Relaxed structures from a DFT study of acetic acid adsorbed on bare Si0.5Ge0.5(100), with buckled dimers (p(2×2))

They can include metastable forms and reference structures, such as a clean host or a free molecule. Learned potentials proposed many of the starting structures, and made any amorphous part.

A slab (C2Ge28H20O2Si28), relaxed in r2SCAN+rVV10 with the first 32 atoms held:
80
Lattice="11.0667 0 0 0 11.0667 0 0 0 31" pbc="T T F"
H 3.598 0.842 5.015
H 9.121 0.841 5.006
H 4.704 1.916 5.021
H 10.257 1.954 5.036
H 0.807 3.582 5.037
H 6.372 3.599 5.017
H 1.93 4.685 5.029
H 7.483 4.721 5.046
H 9.133 6.326 5.044
H 3.584 6.371 5
H 4.724 7.489 5.036
H 10.237 7.505 5.044
H 0.831 9.102 5.049
H 6.342 9.119 5.042
H 1.928 10.234 5.017
H 7.467 10.225 5.018
Ge 2.767 0 5.959
Ge 8.3 0 5.959
Si 0 2.767 5.959
Ge 5.533 2.767 5.959
Ge 2.767 5.533 5.959
Si 8.3 5.533 5.959
Si 0 8.3 5.959
Si 5.533 8.3 5.959
Si 1.383 1.383 7.343
Ge 6.917 1.383 7.343
Si 4.15 4.15 7.343
Ge 9.683 4.15 7.343
Si 1.383 6.917 7.343
Si 6.917 6.917 7.343
Ge 4.15 9.683 7.343
Ge 9.683 9.683 7.343
Si 2.711 2.828 8.673
Si 0.041 5.521 8.698
Ge 5.545 5.517 8.726
Ge 2.771 8.256 8.739
Si 8.244 8.321 8.689
Si 5.543 11.061 8.715
Ge 0.004 0.034 8.763
Ge 8.348 2.72 8.79
Ge 4.095 1.398 9.977
Ge 9.644 6.902 9.973
Si 1.407 9.671 10.043
Si 1.352 4.149 10.137
Si 6.949 4.137 10.065
Si 9.732 1.385 10.243
Ge 4.186 6.906 10.229
Ge 6.894 9.69 10.176
Si 2.753 11.058 11.337
Ge 5.525 2.772 11.408
Si 8.273 5.542 11.363
Ge 11.025 8.322 11.367
Si 0.048 2.77 11.58
Ge 2.725 5.504 11.623
Si 5.542 8.314 11.642
Ge 8.348 11.052 11.657
Si 1.509 1.33 12.81
Si 4.054 9.756 12.833
Ge 9.61 4.196 12.879
Si 7.038 6.911 12.869
Si 9.701 9.523 12.944
Ge 6.977 1.523 13.031
Ge 4.082 4.016 13.044
Ge 1.414 7.084 12.989
Si 4.842 0.724 13.644
Si 6.204 4.87 13.662
Si 10.363 6.309 13.662
Si 0.56 10.518 13.866
Ge 2.377 8.887 14.396
Ge 3.107 2.213 14.498
Ge 7.896 3.317 14.535
Ge 8.683 7.868 14.472
O 0.036 0.142 15.461
H 1.781 9.76 16.264
C 0.476 0.076 16.64
O 1.402 10.338 17.03
H 9.934 1.193 17.439
H 0.457 1.943 17.564
C 10.982 0.997 17.654
H 0.059 0.606 18.657

A slab (C2Ge28H20O2Si28), relaxed in r2SCAN+rVV10 with the first 32 atoms held:
80
Lattice="11.0667 0 0 0 11.0667 0 0 0 31" pbc="T T F"
H 3.598 0.842 5.015
H 9.121 0.841 5.006
H 4.704 1.916 5.021
H 10.257 1.954 5.036
H 0.807 3.582 5.037
H 6.372 3.599 5.017
H 1.93 4.685 5.029
H 7.483 4.721 5.046
H 9.133 6.326 5.044
H 3.584 6.371 5
H 4.724 7.489 5.036
H 10.237 7.505 5.044
H 0.831 9.102 5.049
H 6.342 9.119 5.042
H 1.928 10.234 5.017
H 7.467 10.225 5.018
Ge 2.767 0 5.959
Ge 8.3 0 5.959
Si 0 2.767 5.959
Ge 5.533 2.767 5.959
Ge 2.767 5.533 5.959
Si 8.3 5.533 5.959
Si 0 8.3 5.959
Si 5.533 8.3 5.959
Si 1.383 1.383 7.343
Ge 6.917 1.383 7.343
Si 4.15 4.15 7.343
Ge 9.683 4.15 7.343
Si 1.383 6.917 7.343
Si 6.917 6.917 7.343
Ge 4.15 9.683 7.343
Ge 9.683 9.683 7.343
Si 2.711 2.828 8.673
Si 0.041 5.52 8.698
Ge 5.545 5.517 8.726
Ge 2.771 8.256 8.739
Si 8.244 8.321 8.688
Si 5.543 11.061 8.715
Ge 0.004 0.034 8.763
Ge 8.348 2.719 8.79
Ge 4.094 1.398 9.977
Ge 9.643 6.902 9.972
Si 1.406 9.671 10.043
Si 1.352 4.149 10.137
Si 6.948 4.136 10.065
Si 9.732 1.385 10.243
Ge 4.186 6.907 10.229
Ge 6.894 9.69 10.176
Si 2.752 11.058 11.338
Ge 5.524 2.772 11.408
Si 8.272 5.541 11.363
Ge 11.025 8.321 11.366
Si 0.047 2.77 11.58
Ge 2.725 5.504 11.623
Si 5.542 8.315 11.642
Ge 8.348 11.052 11.657
Si 1.508 1.331 12.812
Si 4.054 9.757 12.833
Ge 9.61 4.196 12.878
Si 7.038 6.911 12.869
Si 9.701 9.523 12.942
Ge 6.977 1.523 13.032
Ge 4.081 4.015 13.043
Ge 1.414 7.084 12.988
Si 4.842 0.724 13.645
Si 6.203 4.87 13.662
Si 10.363 6.31 13.661
Si 0.559 10.518 13.866
Ge 2.377 8.887 14.396
Ge 3.107 2.213 14.499
Ge 7.895 3.318 14.535
Ge 8.683 7.869 14.471
O 0.027 0.135 15.461
H 1.766 9.744 16.265
C 0.452 0.051 16.645
O 1.375 10.31 17.035
H 9.907 1.182 17.42
H 0.443 1.887 17.633
C 10.941 0.953 17.667
H 11.037 0.525 18.661

A slab (C2Ge28H20O2Si28), relaxed in r2SCAN+rVV10 with the first 32 atoms held:
80
Lattice="11.0667 0 0 0 11.0667 0 0 0 31" pbc="T T F"
H 3.598 0.842 5.015
H 9.121 0.841 5.006
H 4.704 1.916 5.021
H 10.257 1.954 5.036
H 0.807 3.582 5.037
H 6.372 3.599 5.017
H 1.93 4.685 5.029
H 7.483 4.721 5.046
H 9.133 6.326 5.044
H 3.584 6.371 5
H 4.724 7.489 5.036
H 10.237 7.505 5.044
H 0.831 9.102 5.049
H 6.342 9.119 5.042
H 1.928 10.234 5.017
H 7.467 10.225 5.018
Ge 2.767 0 5.959
Ge 8.3 0 5.959
Si 0 2.767 5.959
Ge 5.533 2.767 5.959
Ge 2.767 5.533 5.959
Si 8.3 5.533 5.959
Si 0 8.3 5.959
Si 5.533 8.3 5.959
Si 1.383 1.383 7.343
Ge 6.917 1.383 7.343
Si 4.15 4.15 7.343
Ge 9.683 4.15 7.343
Si 1.383 6.917 7.343
Si 6.917 6.917 7.343
Ge 4.15 9.683 7.343
Ge 9.683 9.683 7.343
Si 2.711 2.828 8.673
Si 0.041 5.52 8.698
Ge 5.545 5.517 8.726
Ge 2.771 8.256 8.739
Si 8.244 8.321 8.688
Si 5.542 11.061 8.715
Ge 0.004 0.034 8.763
Ge 8.348 2.72 8.79
Ge 4.094 1.397 9.977
Ge 9.643 6.901 9.972
Si 1.407 9.671 10.043
Si 1.352 4.149 10.137
Si 6.948 4.136 10.065
Si 9.732 1.385 10.243
Ge 4.186 6.906 10.229
Ge 6.894 9.69 10.175
Si 2.751 11.058 11.338
Ge 5.525 2.772 11.408
Si 8.272 5.541 11.363
Ge 11.025 8.32 11.364
Si 0.048 2.77 11.58
Ge 2.725 5.504 11.623
Si 5.542 8.314 11.642
Ge 8.348 11.052 11.656
Si 1.508 1.331 12.813
Si 4.055 9.757 12.833
Ge 9.61 4.196 12.879
Si 7.038 6.911 12.869
Si 9.701 9.522 12.94
Ge 6.978 1.523 13.032
Ge 4.082 4.015 13.044
Ge 1.414 7.084 12.988
Si 4.843 0.724 13.644
Si 6.203 4.87 13.662
Si 10.364 6.31 13.661
Si 0.558 10.517 13.865
Ge 2.377 8.888 14.395
Ge 3.108 2.213 14.499
Ge 7.896 3.318 14.535
Ge 8.683 7.869 14.471
O 0.022 0.128 15.46
H 1.754 9.73 16.265
C 0.431 0.028 16.648
O 1.352 10.285 17.038
H 9.858 1.107 17.436
H 0.37 1.865 17.633
C 10.901 0.912 17.675
H 11.018 0.489 18.668

A slab (C2Ge28H20O2Si28), relaxed in r2SCAN+rVV10 with the first 32 atoms held:
80
Lattice="11.0667 0 0 0 11.0667 0 0 0 31" pbc="T T F"
H 3.598 0.842 5.015
H 9.121 0.841 5.006
H 4.704 1.916 5.021
H 10.257 1.954 5.036
H 0.807 3.582 5.037
H 6.372 3.599 5.017
H 1.93 4.685 5.029
H 7.483 4.721 5.046
H 9.133 6.326 5.044
H 3.584 6.371 5
H 4.724 7.489 5.036
H 10.237 7.505 5.044
H 0.831 9.102 5.049
H 6.342 9.119 5.042
H 1.928 10.234 5.017
H 7.467 10.225 5.018
Ge 2.767 0 5.959
Ge 8.3 0 5.959
Si 0 2.767 5.959
Ge 5.533 2.767 5.959
Ge 2.767 5.533 5.959
Si 8.3 5.533 5.959
Si 0 8.3 5.959
Si 5.533 8.3 5.959
Si 1.383 1.383 7.343
Ge 6.917 1.383 7.343
Si 4.15 4.15 7.343
Ge 9.683 4.15 7.343
Si 1.383 6.917 7.343
Si 6.917 6.917 7.343
Ge 4.15 9.683 7.343
Ge 9.683 9.683 7.343
Si 2.711 2.825 8.67
Si 0.043 5.524 8.704
Ge 5.545 5.522 8.718
Ge 2.77 8.254 8.742
Si 8.243 8.323 8.689
Si 5.542 11.06 8.718
Ge 0.004 0.032 8.761
Ge 8.347 2.72 8.79
Ge 4.11 1.419 9.977
Ge 9.652 6.923 9.98
Si 1.423 9.691 10.044
Si 1.349 4.137 10.138
Si 6.959 4.159 10.053
Si 9.727 1.372 10.241
Ge 4.181 6.894 10.228
Ge 6.889 9.679 10.18
Si 2.785 11.055 11.337
Ge 5.572 2.776 11.383
Si 8.289 5.55 11.362
Ge 0.006 8.325 11.391
Si 0.04 2.754 11.579
Ge 2.732 5.474 11.624
Si 5.533 8.298 11.644
Ge 8.341 11.048 11.66
Si 1.487 1.305 12.824
Si 4.028 9.726 12.821
Ge 9.592 4.164 12.884
Si 7.023 6.883 12.864
Ge 6.915 1.506 12.976
Ge 4.1 3.977 13.02
Ge 1.426 7.043 13.014
Si 9.647 9.504 12.989
Si 6.214 4.827 13.645
Si 0.658 10.331 13.608
Si 10.368 6.263 13.679
Si 4.936 0.529 13.904
Ge 3.137 2.17 14.428
Ge 7.873 3.259 14.52
Ge 8.662 7.816 14.486
Ge 2.399 8.843 14.464
O 5.456 10.887 15.492
H 3.708 1.262 16.296
C 5.004 10.939 16.668
O 4.077 0.675 17.059
H 6.606 9.818 17.472
H 5.021 9.055 17.558
C 5.554 10.004 17.675
H 5.393 10.375 18.682

A slab (Ge28H16Si28), relaxed in r2SCAN+rVV10 with the first 32 atoms held:
72
Lattice="11.0667 0 0 0 11.0667 0 0 0 27" pbc="T T F"
H 3.598 0.842 5.015
H 9.121 0.841 5.006
H 4.704 1.916 5.021
H 10.257 1.954 5.036
H 0.807 3.582 5.037
H 6.372 3.599 5.017
H 1.93 4.685 5.029
H 7.483 4.721 5.046
H 9.133 6.326 5.044
H 3.584 6.371 5
H 4.724 7.489 5.036
H 10.237 7.505 5.044
H 0.831 9.102 5.049
H 6.342 9.119 5.042
H 1.928 10.234 5.017
H 7.467 10.225 5.018
Ge 2.767 0 5.959
Ge 8.3 0 5.959
Si 0 2.767 5.959
Ge 5.533 2.767 5.959
Ge 2.767 5.533 5.959
Si 8.3 5.533 5.959
Si 0 8.3 5.959
Si 5.533 8.3 5.959
Si 1.383 1.383 7.343
Ge 6.917 1.383 7.343
Si 4.15 4.15 7.343
Ge 9.683 4.15 7.343
Si 1.383 6.917 7.343
Si 6.917 6.917 7.343
Ge 4.15 9.683 7.343
Ge 9.683 9.683 7.343
Si 2.709 2.829 8.671
Si 0.041 5.524 8.702
Ge 5.545 5.517 8.724
Ge 2.772 8.253 8.74
Si 8.241 8.326 8.685
Si 5.538 11.062 8.718
Ge 0.008 0.03 8.765
Ge 8.35 2.716 8.787
Ge 4.09 1.404 9.981
Ge 9.637 6.912 9.972
Si 1.416 9.674 10.048
Si 1.352 4.146 10.138
Si 6.952 4.135 10.057
Si 9.734 1.38 10.24
Ge 4.186 6.901 10.229
Ge 6.89 9.687 10.176
Ge 5.535 2.768 11.404
Si 8.274 5.539 11.356
Ge 11.051 8.313 11.385
Si 2.761 11.051 11.358
Si 0.042 2.767 11.577
Ge 2.731 5.493 11.623
Si 5.542 8.309 11.641
Ge 8.347 11.052 11.653
Si 1.486 1.335 12.843
Si 4.062 9.741 12.848
Ge 9.617 4.205 12.87
Si 7.024 6.889 12.859
Ge 6.99 1.526 13.032
Ge 4.073 3.992 13.04
Ge 1.454 7.081 13.015
Si 9.649 9.511 12.983
Si 4.861 0.708 13.64
Si 6.193 4.848 13.645
Si 0.651 10.363 13.606
Si 10.392 6.308 13.659
Ge 3.121 2.193 14.527
Ge 7.905 3.324 14.54
Ge 8.666 7.825 14.49
Ge 2.4 8.882 14.493
